Relaxed structures: Pnma IrSi(101) on F-43m ScPtSb(110)

4 cells of IrSi(101) on 4 of ScPtSb(110), with [11-1] along [1-10]; the film is strained by +4.9% and +0.0% in the plane and −1.8% along its normal. The learned potential PET-MAD placed the film on the substrate, for up to three pairs of terminations. DFT then relaxed up to 6 Å on each side of the interface, with the rest of the substrate held and the rest of the film rigid, and the same atoms of each slab alone.

The interface (48 Ir, 40 Pt, 40 Sb, 40 Sc and 48 Si atoms), relaxed in r2SCAN+rVV10:
216
Lattice="-8.9639 0 0 -4.482 -12.6769 0 0 0 48" pbc="T T F"
Sb -11.202 -6.441 7.416
Sb -6.72 -6.441 7.416
Sb -6.72 -0.102 7.416
Sb -2.238 -0.102 7.416
Sc -11.202 -9.593 7.695
Sc -6.72 -9.593 7.695
Sc -6.72 -3.255 7.695
Sc -2.238 -3.255 7.695
Pt -8.962 -11.18 7.778
Pt -4.481 -11.18 7.778
Pt -8.963 -4.841 7.778
Pt -4.481 -4.841 7.778
Sb -8.964 -9.494 9.847
Sb -4.482 -9.494 9.847
Pt -11.208 -7.938 9.845
Pt -6.726 -7.938 9.845
Sc -8.963 -6.359 9.828
Sc -4.481 -6.359 9.828
Sb -8.964 -3.156 9.847
Sb -4.482 -3.156 9.847
Pt -6.726 -1.599 9.845
Pt -2.244 -1.599 9.845
Sc -8.963 -0.02 9.828
Sc -4.481 -0.02 9.828
Pt -8.964 -11.092 12.08
Pt -4.482 -11.092 12.08
Sc -11.205 -9.508 12.08
Sc -6.723 -9.508 12.08
Sb -6.723 -6.338 12.08
Sb -2.241 -6.338 12.08
Pt -8.964 -4.754 12.08
Pt -4.482 -4.754 12.08
Sc -6.723 -3.169 12.08
Sc -2.241 -3.169 12.08
Sb -6.723 0 12.08
Sb -2.241 0 12.08
Sb -8.964 -9.508 14.321
Sb -4.482 -9.508 14.321
Pt -11.205 -7.923 14.321
Pt -6.723 -7.923 14.321
Sc -8.964 -6.338 14.321
Sc -4.482 -6.338 14.321
Sb -8.964 -3.169 14.321
Sb -4.482 -3.169 14.321
Pt -6.723 -1.585 14.321
Pt -2.241 -1.585 14.321
Sc -4.482 0 14.321
Sc 0 0 14.321
Pt -8.964 -11.092 16.562
Pt -4.482 -11.092 16.562
Sc -11.205 -9.508 16.562
Sc -6.723 -9.508 16.562
Sb -6.723 -6.338 16.562
Sb -2.241 -6.338 16.562
Pt -8.964 -4.754 16.562
Pt -4.482 -4.754 16.562
Sc -6.723 -3.169 16.562
Sc -2.241 -3.169 16.562
Sb -6.723 0 16.562
Sb -2.241 0 16.562
Sb -8.964 -9.508 18.803
Sb -4.482 -9.508 18.803
Pt -11.205 -7.923 18.803
Pt -6.723 -7.923 18.803
Sc -8.964 -6.338 18.803
Sc -4.482 -6.338 18.803
Sb -8.964 -3.169 18.803
Sb -4.482 -3.169 18.803
Pt -6.723 -1.585 18.803
Pt -2.241 -1.585 18.803
Sc -4.482 0 18.803
Sc 0 0 18.803
Pt -8.964 -11.092 21.044
Pt -4.482 -11.092 21.044
Sc -11.205 -9.508 21.044
Sc -6.723 -9.508 21.044
Sb -6.723 -6.338 21.044
Sb -2.241 -6.338 21.044
Pt -8.964 -4.754 21.044
Pt -4.482 -4.754 21.044
Sc -6.723 -3.169 21.044
Sc -2.241 -3.169 21.044
Sb -6.723 0 21.044
Sb -2.241 0 21.044
Sb -4.484 -9.488 23.249
Sb -8.962 -9.514 23.283
Pt -11.194 -7.91 23.285
Pt -6.736 -7.928 23.287
Sc -4.481 -6.356 23.277
Sc -8.963 -6.336 23.305
Sb -8.954 -3.185 23.296
Sb -4.468 -3.173 23.267
Pt -6.71 -1.601 23.257
Pt -2.23 -1.594 23.294
Sc -8.96 -0.019 23.259
Sc -4.464 -0.011 23.282
Pt -4.471 -11.085 25.411
Pt -8.946 -11.103 25.528
Sc -11.19 -9.5 25.492
Sc -6.737 -9.546 25.532
Pt -4.474 -4.773 25.451
Sc -6.709 -3.179 25.503
Sc -2.197 -3.185 25.54
Sb -6.675 -0.005 25.465
Sb -6.762 -6.392 25.555
Sb -11.171 -6.334 25.567
Pt -8.946 -4.75 25.572
Sb -2.231 -0.017 25.552
Sc -13.261 -12.635 27.607
Sb -4.421 -9.431 27.588
Sb -4.448 -3.164 27.643
Sc -4.657 -6.279 27.703
Pt -6.576 -1.502 27.737
Sb -9.119 -9.493 27.753
Pt -6.774 -8.037 27.849
Pt -11.168 -7.789 27.812
Sb -8.788 -3.107 27.799
Pt -2.16 -1.569 27.829
Sc -8.953 -12.588 27.91
Sc -8.864 -6.239 28.03
Si -2.091 -3.26 29.578
Si -5.937 -12.593 29.69
Si -3.027 -6.468 29.686
Si -3.978 -10.735 29.823
Ir -10.585 -10.102 29.965
Si -5.72 -1.647 29.973
Si -7.571 -8.059 30.134
Ir -4.201 -4.327 30.064
Ir -7.813 -0.325 30.114
Ir -5.421 -7.002 30.228
Si -6.619 -5.008 30.224
Ir -8.899 -4.418 30.153
Ir -6.361 -10.269 30.344
Ir -3.421 -1.085 30.331
Ir -9.832 -7.233 30.378
Si -8.536 -11.365 30.504
Ir -6.493 -3.055 31.719
Ir -3.972 -9.531 31.878
Ir -8.58 -9.431 31.948
Ir -1.949 -3.231 31.907
Ir -3.151 -6.454 32.002
Ir -7.634 -6.384 31.989
Si -8.746 -2.255 31.981
Ir -0.901 -0.161 31.975
Ir -5.44 -0.11 31.953
Si -10.868 -8.561 32.102
Si -9.935 -5.446 32.126
Si -12.175 -11.752 32.177
Si -4.279 -4.102 32.53
Si -5.408 -7.177 32.649
Si -6.41 -10.375 32.698
Si -3.159 -0.957 32.715
Si -8.88 -11.248 33.546
Si -6.657 -4.862 33.545
Si -7.657 -8.069 33.643
Si -5.525 -1.809 33.602
Si -9.984 -3.598 34.124
Si -12.132 -9.907 34.154
Si -11.116 -6.735 34.171
Si -8.839 -0.452 34.171
Ir -11.158 -12.112 34.326
Ir -6.676 -12.136 34.288
Ir -9.954 -8.901 34.318
Ir -5.451 -8.916 34.274
Ir -8.921 -5.784 34.329
Ir -4.455 -5.721 34.315
Ir -7.769 -2.68 34.279
Ir -3.357 -2.735 34.273
Ir -8.788 -11.298 35.994
Ir -4.299 -11.269 35.969
Ir -7.667 -8.129 35.994
Ir -3.179 -8.1 35.969
Ir -6.547 -4.96 35.994
Ir -2.058 -4.93 35.969
Ir -5.426 -1.79 35.994
Ir -0.938 -1.761 35.969
Si -6.627 -10.307 36.135
Si -5.506 -7.138 36.135
Si -4.386 -3.968 36.135
Si -3.265 -0.799 36.135
Si -11.081 -12.137 36.712
Si -9.961 -8.968 36.712
Si -8.84 -5.798 36.712
Si -7.72 -2.629 36.712
Si -12.323 -9.812 37.641
Si -11.203 -6.643 37.641
Si -10.082 -3.474 37.641
Si -8.962 -0.304 37.641
Si -7.843 -11.658 38.271
Ir -5.61 -10.718 38.273
Si -6.723 -8.489 38.271
Ir -4.489 -7.549 38.273
Si -5.603 -5.319 38.271
Ir -3.369 -4.38 38.273
Si -4.482 -2.15 38.271
Ir -2.248 -1.211 38.273
Ir -10.131 -10.689 38.364
Ir -9.01 -7.52 38.364
Ir -7.89 -4.351 38.364
Ir -6.769 -1.182 38.364
Ir -7.788 -9.857 39.88
Ir -6.668 -6.688 39.88
Ir -5.547 -3.519 39.88
Ir -4.426 -0.35 39.88
Ir -12.322 -9.808 40.017
Ir -11.202 -6.639 40.017
Ir -10.081 -3.47 40.017
Ir -8.961 -0.301 40.017
Si -11.151 -12.088 40.128
Si -10.03 -8.919 40.128
Si -8.91 -5.749 40.128
Si -7.789 -2.58 40.128
Si -5.619 -10.744 40.612
Si -4.498 -7.575 40.612
Si -3.378 -4.406 40.612
Si -2.257 -1.236 40.612

The strained slab of Pnma IrSi(101) alone (48 Ir and 48 Si atoms), relaxed in r2SCAN+rVV10:
96
Lattice="-8.9639 0 0 -4.482 -12.6769 0 0 0 24" pbc="T T F"
Si -4.229 -11.391 6.694
Si -3.111 -8.228 6.695
Si -1.989 -5.053 6.696
Si -0.867 -1.885 6.696
Si -8.612 -11.417 6.906
Si -7.498 -8.249 6.9
Si -6.368 -5.082 6.915
Si -5.252 -1.905 6.902
Ir -6.44 -10.454 6.983
Ir -5.323 -7.296 6.985
Ir -4.198 -4.113 6.984
Ir -3.078 -0.949 6.984
Ir -10.938 -10.478 7.073
Ir -9.821 -7.31 7.072
Ir -8.696 -4.142 7.078
Ir -7.577 -0.967 7.074
Ir -8.616 -9.586 8.618
Ir -4.11 -9.588 8.632
Ir -7.498 -6.425 8.617
Ir -2.994 -6.413 8.627
Ir -6.373 -3.244 8.616
Ir -1.869 -3.245 8.631
Ir -5.253 -0.081 8.618
Ir -0.752 -0.074 8.629
Si -11.965 -11.819 8.825
Si -10.847 -8.649 8.826
Si -9.726 -5.481 8.825
Si -8.604 -2.31 8.825
Si -6.423 -10.47 9.328
Si -5.303 -7.302 9.329
Si -4.182 -4.131 9.328
Si -3.06 -0.963 9.329
Si -8.788 -11.308 10.292
Si -7.664 -8.142 10.293
Si -6.549 -4.97 10.289
Si -5.423 -1.801 10.293
Si -12.142 -9.972 10.856
Si -11.029 -6.799 10.852
Si -9.902 -3.633 10.855
Si -8.785 -0.462 10.853
Ir -11.069 -12.174 11.009
Ir -6.608 -12.19 10.975
Ir -9.947 -8.996 11.009
Ir -5.487 -9.024 10.975
Ir -4.369 -5.852 10.973
Ir -8.83 -5.837 11.008
Ir -7.706 -2.66 11.008
Ir -3.246 -2.685 10.975
Ir -8.721 -11.351 12.69
Ir -4.233 -11.322 12.665
Ir -7.601 -8.182 12.69
Ir -3.112 -8.152 12.665
Ir -6.48 -5.012 12.69
Ir -1.992 -4.983 12.665
Ir -5.36 -1.843 12.69
Ir -0.871 -1.814 12.665
Si -6.56 -10.359 12.831
Si -5.44 -7.19 12.831
Si -4.319 -4.021 12.831
Si -3.199 -0.852 12.831
Si -11.015 -12.19 13.408
Si -9.894 -9.02 13.408
Si -8.774 -5.851 13.408
Si -7.653 -2.682 13.408
Si -12.257 -9.865 14.337
Si -11.136 -6.695 14.337
Si -10.016 -3.526 14.337
Si -8.895 -0.357 14.337
Si -7.777 -11.711 14.967
Ir -5.543 -10.771 14.97
Si -6.656 -8.541 14.967
Ir -4.423 -7.602 14.97
Si -5.536 -5.372 14.967
Ir -3.302 -4.433 14.97
Si -4.415 -2.203 14.967
Ir -2.182 -1.263 14.97
Ir -10.064 -10.742 15.06
Ir -8.944 -7.573 15.06
Ir -7.823 -4.403 15.06
Ir -6.703 -1.234 15.06
Ir -7.721 -9.91 16.576
Ir -6.601 -6.741 16.576
Ir -5.48 -3.571 16.576
Ir -4.36 -0.402 16.576
Ir -12.256 -9.861 16.713
Ir -11.135 -6.692 16.713
Ir -10.015 -3.523 16.713
Ir -8.894 -0.354 16.713
Si -11.084 -12.14 16.824
Si -9.964 -8.971 16.824
Si -8.843 -5.802 16.824
Si -7.723 -2.633 16.824
Si -5.552 -10.797 17.308
Si -4.431 -7.628 17.308
Si -3.311 -4.458 17.308
Si -2.191 -1.289 17.308
